Relaxed crystal structures

FeGe3 (P-1), relaxed in r2SCAN:
{"group": "P-1", "cell": {"a": 4.669, "b": 4.696, "c": 6.341, "alpha": 83.57, "beta": 69.07, "gamma": 77.72}, "sites": [["Fe", "2i", 0.0258, 0.1053, 0.1797], ["Ge", "2i", 0.1462, 0.3629, 0.7851], ["Ge", "2i", 0.2779, 0.8314, 0.4294], ["Ge", "2i", 0.4645, 0.7647, 0.9118]]}

Re3Fe (P63/mmc), relaxed in r2SCAN:
{"group": "P6_3/mmc", "cell": {"a": 5.395, "c": 4.39}, "sites": [["Re", "6h", 0.8334, 0.6668, 0.25], ["Fe", "2c", "1/3", "2/3", 0.25]]}

Ti3Fe (Immm), relaxed in r2SCAN:
{"group": "Immm", "cell": {"a": 3.071, "b": 4.425, "c": 8.89}, "sites": [["Ti", "2a", 0, 0, 0], ["Ti", "4j", 0.5, 0, 0.2811], ["Fe", "2c", 0.5, 0.5, 0]]}
